Relaxed structures: Fm-3m MgSe(100) on P31c Ge3N4(10-10)

10 cells of MgSe(100) on 3 of Ge3N4(10-10), with [01-3] along [1-210]; the film is strained by +3.3% and −4.8% in the plane and +0.7% along its normal. The learned potential PET-MAD placed the film on the substrate, for up to three pairs of terminations. DFT then relaxed up to 6 Å on each side of the interface, with the rest of the substrate held and the rest of the film rigid, and the same atoms of each slab alone.

The interface (108 Ge, 70 Mg, 144 N and 70 Se atoms), relaxed in r2SCAN+rVV10:
392
Lattice="0 8.2073 0 -17.8067 0 0 0 0 53.76" pbc="T T F"
Ge -11.949 0.799 7.151
Ge -6.013 0.799 7.151
Ge -0.078 0.799 7.151
N -16.093 1.063 7.297
N -10.157 1.063 7.297
N -4.222 1.063 7.297
N -15.555 4.078 7.506
N -9.619 4.078 7.506
N -3.684 4.078 7.506
N -17.699 7.285 7.733
N -11.764 7.285 7.733
N -5.828 7.285 7.733
N -13.296 1.734 7.782
N -7.36 1.734 7.782
N -1.425 1.734 7.782
Ge -15.06 2.467 7.846
Ge -9.124 2.467 7.846
Ge -3.189 2.467 7.846
N -14.661 6.63 8.123
N -8.726 6.63 8.123
N -2.79 6.63 8.123
Ge -15.993 7.738 8.393
Ge -10.057 7.738 8.393
Ge -4.122 7.738 8.393
Ge -14.995 4.948 8.969
Ge -9.059 4.948 8.969
Ge -3.124 4.948 8.969
Ge -13.058 6.827 8.955
Ge -7.123 6.827 8.955
Ge -1.187 6.827 8.955
Ge -13.122 1.698 9.694
Ge -7.186 1.698 9.694
Ge -1.251 1.698 9.694
N -13.209 5.161 9.681
N -7.273 5.161 9.681
N -1.338 5.161 9.681
N -14.739 2.528 9.796
N -8.803 2.528 9.796
N -2.868 2.528 9.796
N -16.109 0.004 10.168
N -10.173 0.004 10.168
N -4.238 0.004 10.168
N -17.599 2.604 10.203
N -11.663 2.604 10.203
N -5.728 2.604 10.203
N -13.081 8.18 10.202
N -7.145 8.18 10.202
N -1.21 8.18 10.202
N -16.243 5.278 10.345
N -10.307 5.278 10.345
N -4.372 5.278 10.345
Ge -16.079 1.727 10.748
Ge -10.144 1.727 10.748
Ge -4.208 1.727 10.748
Ge -11.897 4.372 10.682
Ge -5.962 4.372 10.682
Ge -0.026 4.372 10.682
Ge -16.055 6.816 11.33
Ge -10.12 6.816 11.33
Ge -4.184 6.816 11.33
Ge -13.076 7.851 11.974
Ge -7.14 7.851 11.974
Ge -1.205 7.851 11.974
N -17.547 6.886 12.392
N -14.579 6.915 12.408
N -11.611 6.886 12.392
N -8.644 6.915 12.408
N -5.676 6.886 12.392
N -2.708 6.915 12.408
N -12.244 4.104 12.506
N -6.308 4.104 12.506
N -0.373 4.104 12.506
N -16.191 1.777 12.578
N -10.255 1.777 12.578
N -4.32 1.777 12.578
N -13.223 1.226 12.896
N -7.288 1.226 12.896
N -1.352 1.226 12.896
Ge -11.872 2.436 13.186
Ge -5.936 2.436 13.186
Ge -0.001 2.436 13.186
Ge -11.872 5.526 13.61
Ge -5.936 5.526 13.61
Ge -0.001 5.526 13.61
Ge -14.84 1.423 13.771
Ge -8.904 1.423 13.771
Ge -2.968 1.423 13.771
Ge -14.84 6.54 14.195
Ge -8.904 6.54 14.195
Ge -2.968 6.54 14.195
N -16.191 5.329 14.485
N -10.255 5.329 14.485
N -4.32 5.329 14.485
N -13.223 5.88 14.803
N -7.288 5.88 14.803
N -1.352 5.88 14.803
N -15.212 0 14.875
N -9.276 0 14.875
N -3.341 0 14.875
N -17.547 2.811 14.973
N -14.579 2.782 14.989
N -11.611 2.811 14.973
N -8.644 2.782 14.989
N -5.676 2.811 14.973
N -2.708 2.782 14.989
Ge -16.044 3.767 15.443
Ge -10.109 3.767 15.443
Ge -4.173 3.767 15.443
Ge -13.077 2.712 16.053
Ge -7.141 2.712 16.053
Ge -1.206 2.712 16.053
Ge -13.077 5.831 16.635
Ge -7.141 5.831 16.635
Ge -1.206 5.831 16.635
Ge -14.84 0.245 16.659
Ge -8.904 0.245 16.659
Ge -2.968 0.245 16.659
N -13.223 1.101 16.926
N -7.288 1.101 16.926
N -1.352 1.101 16.926
N -16.04 4.104 17.244
N -13.072 4.104 17.244
N -10.104 4.104 17.244
N -7.136 4.104 17.244
N -4.168 4.104 17.244
N -1.201 4.104 17.244
N -14.579 6.717 17.228
N -8.644 6.717 17.228
N -2.708 6.717 17.228
N -17.547 6.717 17.261
N -11.611 6.717 17.261
N -5.676 6.717 17.261
N -16.191 1.101 17.562
N -10.255 1.101 17.562
N -4.32 1.101 17.562
Ge -11.872 0.245 17.829
Ge -5.936 0.245 17.829
Ge -0.001 0.245 17.829
Ge -16.044 5.831 17.854
Ge -10.109 5.831 17.854
Ge -4.173 5.831 17.854
Ge -16.044 2.712 18.436
Ge -10.109 2.712 18.436
Ge -4.173 2.712 18.436
Ge -13.077 3.767 19.045
Ge -7.141 3.767 19.045
Ge -1.206 3.767 19.045
N -17.547 2.782 19.5
N -14.579 2.811 19.516
N -11.611 2.782 19.5
N -8.644 2.811 19.516
N -5.676 2.782 19.5
N -2.708 2.811 19.516
N -12.244 0 19.614
N -6.308 0 19.614
N -0.373 0 19.614
N -16.191 5.88 19.686
N -10.255 5.88 19.686
N -4.32 5.88 19.686
N -13.223 5.329 20.004
N -7.288 5.329 20.004
N -1.352 5.329 20.004
Ge -11.872 6.54 20.293
Ge -5.936 6.54 20.293
Ge -0.001 6.54 20.293
Ge -11.872 1.423 20.718
Ge -5.936 1.423 20.718
Ge -0.001 1.423 20.718
Ge -14.84 5.526 20.879
Ge -8.904 5.526 20.879
Ge -2.968 5.526 20.879
Ge -14.84 2.436 21.303
Ge -8.904 2.436 21.303
Ge -2.968 2.436 21.303
N -16.191 1.226 21.593
N -10.255 1.226 21.593
N -4.32 1.226 21.593
N -13.223 1.777 21.911
N -7.288 1.777 21.911
N -1.352 1.777 21.911
N -15.212 4.104 21.983
N -9.276 4.104 21.983
N -3.341 4.104 21.983
N -17.547 6.915 22.08
N -14.579 6.886 22.097
N -11.611 6.915 22.08
N -8.644 6.886 22.097
N -5.676 6.915 22.08
N -2.708 6.886 22.097
Ge -10.111 7.857 22.526
Ge -4.168 7.869 22.544
Ge -16.051 7.862 22.567
Ge -13.094 6.854 23.122
Ge -1.199 6.799 23.166
Ge -7.135 6.856 23.174
Ge -13.107 1.796 23.744
Ge -7.121 1.758 23.726
Ge -1.209 1.754 23.743
Ge -14.869 4.385 23.806
Ge -8.905 4.41 23.775
Ge -2.955 4.365 23.782
N -13.268 5.316 24.109
N -7.297 5.269 24.084
N -1.357 5.236 24.156
N -13.075 0.05 24.258
N -10.094 0.022 24.298
N -1.188 0.012 24.295
N -2.726 2.618 24.317
N -17.569 2.69 24.333
N -8.623 2.661 24.289
N -5.674 2.668 24.309
N -4.21 8.206 24.325
N -7.146 0.046 24.385
N -14.619 2.634 24.356
N -16.042 8.187 24.358
N -11.714 2.649 24.645
N -4.309 5.202 24.714
Ge -10.081 1.757 24.81
N -16.154 5.214 24.829
N -10.165 5.274 24.8
Ge -16.128 1.725 24.887
Ge -4.205 1.736 24.88
Ge -5.948 4.377 24.984
Ge -0.005 4.368 25.163
Ge -11.94 4.923 25.318
Ge -4.215 6.821 25.572
Ge -10.054 6.935 25.603
Ge -16.085 6.865 25.7
Ge -13.072 7.821 26.012
Ge -1.167 7.759 26.065
Ge -7.044 7.863 26.198
N -11.721 6.67 26.38
Ge -11.99 2.501 26.577
N -17.624 6.762 26.626
N -16.298 1.646 26.735
N -4.363 1.738 26.738
N -10.232 1.846 26.658
N -6.408 4.082 26.719
N -5.658 6.884 26.669
N -2.831 7.183 26.7
N -8.787 7.438 26.834
N -0.364 3.948 26.911
N -12.441 4.162 26.899
N -14.669 7.353 26.854
N -1.438 1.113 27.022
N -13.095 1.168 26.963
Ge -0.104 2.27 27.45
Ge -5.918 2.506 27.359
Ge -3.137 0.625 27.526
Ge -14.822 1.003 27.549
N -7.14 1.107 27.452
Ge -9.004 0.941 27.596
Mg -6.006 5.499 28.054
Mg -0.215 5.46 28.139
Mg -12.381 5.721 28.154
Se -14.577 2.553 29.443
Mg -6.488 0.638 29.726
Se -5.801 3.202 29.712
Se -3.703 0.395 29.785
Se -9.341 1.381 29.893
Se -0.2 1.863 29.887
Se -2.296 5.248 29.859
Se -10.822 4.585 29.988
Se -16.444 6.442 30.043
Se -7.44 6.462 30.023
Se -12.525 7.76 30.043
Mg -12.047 2.131 30.13
Mg -2.621 2.772 30.189
Mg -8.307 3.973 30.173
Mg -10.016 7.034 30.322
Mg -1.015 7.553 30.261
Mg -15.051 0.243 30.428
Mg -2.002 4.948 32.538
Se -6.434 0.759 32.664
Mg -11.039 4.761 32.743
Mg -16.261 6.379 32.697
Se -11.798 2.247 32.774
Se -2.93 2.418 32.791
Se -8.232 3.933 32.791
Mg -7.197 6.432 32.755
Mg -12.624 7.945 32.812
Se -15.352 0.707 32.902
Mg -0.194 1.634 32.909
Mg -5.535 3.219 32.928
Se -17.199 4.02 32.923
Se -13.601 5.551 32.878
Se -4.675 5.66 32.868
Se -9.928 7.21 32.899
Se -1.174 7.427 32.859
Mg -3.822 8.115 32.947
Mg -9.107 1.484 32.98
Mg -14.653 3.222 32.96
Mg -15.366 0.704 35.592
Mg -6.462 0.704 35.592
Se -9.133 1.525 35.592
Se -0.23 1.525 35.592
Mg -11.804 2.345 35.592
Mg -2.901 2.345 35.592
Se -14.475 3.166 35.592
Se -5.572 3.166 35.592
Mg -17.146 3.987 35.592
Mg -8.243 3.987 35.592
Se -10.914 4.808 35.592
Se -2.011 4.808 35.592
Mg -13.585 5.628 35.592
Mg -4.682 5.628 35.592
Se -16.256 6.449 35.592
Se -7.353 6.449 35.592
Mg -10.024 7.27 35.592
Mg -1.12 7.27 35.592
Se -12.695 8.091 35.592
Se -3.791 8.091 35.592
Se -15.366 0.704 38.337
Se -6.462 0.704 38.337
Mg -9.133 1.525 38.337
Mg -0.23 1.525 38.337
Se -11.804 2.345 38.337
Se -2.901 2.345 38.337
Mg -14.475 3.166 38.337
Mg -5.572 3.166 38.337
Se -17.146 3.987 38.337
Se -8.243 3.987 38.337
Mg -10.914 4.808 38.337
Mg -2.011 4.808 38.337
Se -13.585 5.628 38.337
Se -4.682 5.628 38.337
Mg -16.256 6.449 38.337
Mg -7.353 6.449 38.337
Se -10.024 7.27 38.337
Se -1.12 7.27 38.337
Mg -12.695 8.091 38.337
Mg -3.791 8.091 38.337
Mg -15.366 0.704 41.082
Mg -6.462 0.704 41.082
Se -9.133 1.525 41.082
Se -0.23 1.525 41.082
Mg -11.804 2.345 41.082
Mg -2.901 2.345 41.082
Se -14.475 3.166 41.082
Se -5.572 3.166 41.082
Mg -17.146 3.987 41.082
Mg -8.243 3.987 41.082
Se -10.914 4.808 41.082
Se -2.011 4.808 41.082
Mg -13.585 5.628 41.082
Mg -4.682 5.628 41.082
Se -16.256 6.449 41.082
Se -7.353 6.449 41.082
Mg -10.024 7.27 41.082
Mg -1.12 7.27 41.082
Se -12.695 8.091 41.082
Se -3.791 8.091 41.082
Se -15.362 0.702 43.783
Se -6.459 0.702 43.783
Se -11.801 2.344 43.783
Se -2.898 2.344 43.783
Se -17.143 3.985 43.783
Se -8.24 3.985 43.783
Se -13.582 5.627 43.783
Se -4.678 5.627 43.783
Se -10.02 7.268 43.783
Se -1.117 7.268 43.783
Mg -9.14 1.527 43.897
Mg -0.237 1.527 43.897
Mg -14.482 3.169 43.897
Mg -5.579 3.169 43.897
Mg -10.921 4.81 43.897
Mg -2.017 4.81 43.897
Mg -16.263 6.452 43.897
Mg -7.359 6.452 43.897
Mg -12.701 8.093 43.897
Mg -3.798 8.093 43.897
Mg -15.373 0.707 46.42
Mg -6.47 0.707 46.42
Mg -11.812 2.349 46.42
Mg -2.908 2.349 46.42
Mg -17.154 3.99 46.42
Mg -8.25 3.99 46.42
Mg -13.592 5.631 46.42
Mg -4.689 5.631 46.42
Mg -10.031 7.273 46.42
Mg -1.128 7.273 46.42
Se -9.137 1.525 46.643
Se -0.234 1.525 46.643
Se -14.479 3.166 46.643
Se -5.576 3.166 46.643
Se -10.918 4.808 46.643
Se -2.015 4.808 46.643
Se -16.26 6.449 46.643
Se -7.357 6.449 46.643
Se -12.699 8.091 46.643
Se -3.795 8.091 46.643

The strained slab of Fm-3m MgSe(100) alone (70 Mg and 70 Se atoms), relaxed in r2SCAN+rVV10:
140
Lattice="0 8.2073 0 -17.8067 0 0 0 0 30.24" pbc="T T F"
Se -12.622 0.004 6.794
Se -3.719 0.004 6.794
Se -9.061 1.645 6.794
Se -0.158 1.645 6.794
Se -14.403 3.287 6.794
Se -5.5 3.287 6.794
Se -10.842 4.928 6.794
Se -1.938 4.928 6.794
Se -16.184 6.57 6.794
Se -7.28 6.57 6.794
Mg -15.294 0.825 7.039
Mg -6.391 0.825 7.039
Mg -11.732 2.466 7.039
Mg -2.829 2.466 7.039
Mg -17.075 4.107 7.039
Mg -8.171 4.107 7.039
Mg -13.513 5.749 7.039
Mg -4.61 5.749 7.039
Mg -9.952 7.39 7.039
Mg -1.048 7.39 7.039
Mg -12.622 0.004 9.562
Mg -3.719 0.004 9.562
Mg -9.061 1.645 9.562
Mg -0.157 1.645 9.562
Mg -14.403 3.287 9.562
Mg -5.499 3.287 9.562
Mg -10.841 4.928 9.562
Mg -1.938 4.928 9.562
Mg -16.183 6.57 9.562
Mg -7.28 6.57 9.562
Se -15.294 0.825 9.662
Se -6.391 0.825 9.662
Se -11.732 2.466 9.662
Se -2.829 2.466 9.662
Se -17.075 4.108 9.662
Se -8.171 4.108 9.662
Se -13.513 5.749 9.662
Se -4.61 5.749 9.662
Se -9.952 7.391 9.662
Se -1.048 7.391 9.662
Se -12.623 0.005 12.376
Se -3.72 0.005 12.376
Mg -15.294 0.826 12.376
Mg -6.391 0.826 12.376
Se -9.062 1.647 12.376
Se -0.158 1.647 12.376
Mg -11.732 2.468 12.376
Mg -2.829 2.468 12.376
Se -14.403 3.288 12.376
Se -5.5 3.288 12.376
Mg -17.075 4.109 12.376
Mg -8.171 4.109 12.376
Se -10.842 4.93 12.376
Se -1.939 4.93 12.376
Mg -13.513 5.75 12.376
Mg -4.61 5.75 12.376
Se -16.184 6.571 12.376
Se -7.281 6.571 12.376
Mg -9.952 7.392 12.376
Mg -1.048 7.392 12.376
Mg -12.623 0.005 15.121
Mg -3.72 0.005 15.121
Se -15.294 0.826 15.121
Se -6.391 0.826 15.121
Mg -9.062 1.647 15.121
Mg -0.158 1.647 15.121
Se -11.732 2.468 15.121
Se -2.829 2.468 15.121
Mg -14.403 3.288 15.121
Mg -5.5 3.288 15.121
Se -17.075 4.109 15.121
Se -8.171 4.109 15.121
Mg -10.842 4.93 15.121
Mg -1.939 4.93 15.121
Se -13.513 5.75 15.121
Se -4.61 5.75 15.121
Mg -16.184 6.571 15.121
Mg -7.281 6.571 15.121
Se -9.952 7.392 15.121
Se -1.048 7.392 15.121
Se -12.623 0.005 17.865
Se -3.72 0.005 17.865
Mg -15.294 0.826 17.865
Mg -6.391 0.826 17.865
Se -9.062 1.647 17.865
Se -0.158 1.647 17.865
Mg -11.732 2.468 17.865
Mg -2.829 2.468 17.865
Se -14.403 3.288 17.865
Se -5.5 3.288 17.865
Mg -17.075 4.109 17.865
Mg -8.171 4.109 17.865
Se -10.842 4.93 17.865
Se -1.939 4.93 17.865
Mg -13.513 5.75 17.865
Mg -4.61 5.75 17.865
Se -16.184 6.571 17.865
Se -7.281 6.571 17.865
Mg -9.952 7.392 17.865
Mg -1.048 7.392 17.865
Se -15.29 0.824 20.566
Se -6.387 0.824 20.566
Se -11.729 2.466 20.566
Se -2.826 2.466 20.566
Se -17.071 4.107 20.566
Se -8.168 4.107 20.566
Se -13.51 5.749 20.566
Se -4.606 5.749 20.566
Se -9.948 7.39 20.566
Se -1.045 7.39 20.566
Mg -12.63 0.008 20.681
Mg -3.726 0.008 20.681
Mg -9.068 1.649 20.681
Mg -0.165 1.649 20.681
Mg -14.41 3.291 20.681
Mg -5.507 3.291 20.681
Mg -10.849 4.932 20.681
Mg -1.946 4.932 20.681
Mg -16.191 6.574 20.681
Mg -7.287 6.574 20.681
Mg -15.301 0.829 23.203
Mg -6.398 0.829 23.203
Mg -11.74 2.471 23.203
Mg -2.836 2.471 23.203
Mg -17.082 4.112 23.203
Mg -8.178 4.112 23.203
Mg -13.52 5.754 23.203
Mg -4.617 5.754 23.203
Mg -9.959 7.395 23.203
Mg -1.056 7.395 23.203
Se -12.627 0.005 23.426
Se -3.723 0.005 23.426
Se -9.065 1.647 23.426
Se -0.162 1.647 23.426
Se -14.407 3.288 23.426
Se -5.504 3.288 23.426
Se -10.846 4.93 23.426
Se -1.943 4.93 23.426
Se -16.188 6.571 23.426
Se -7.285 6.571 23.426
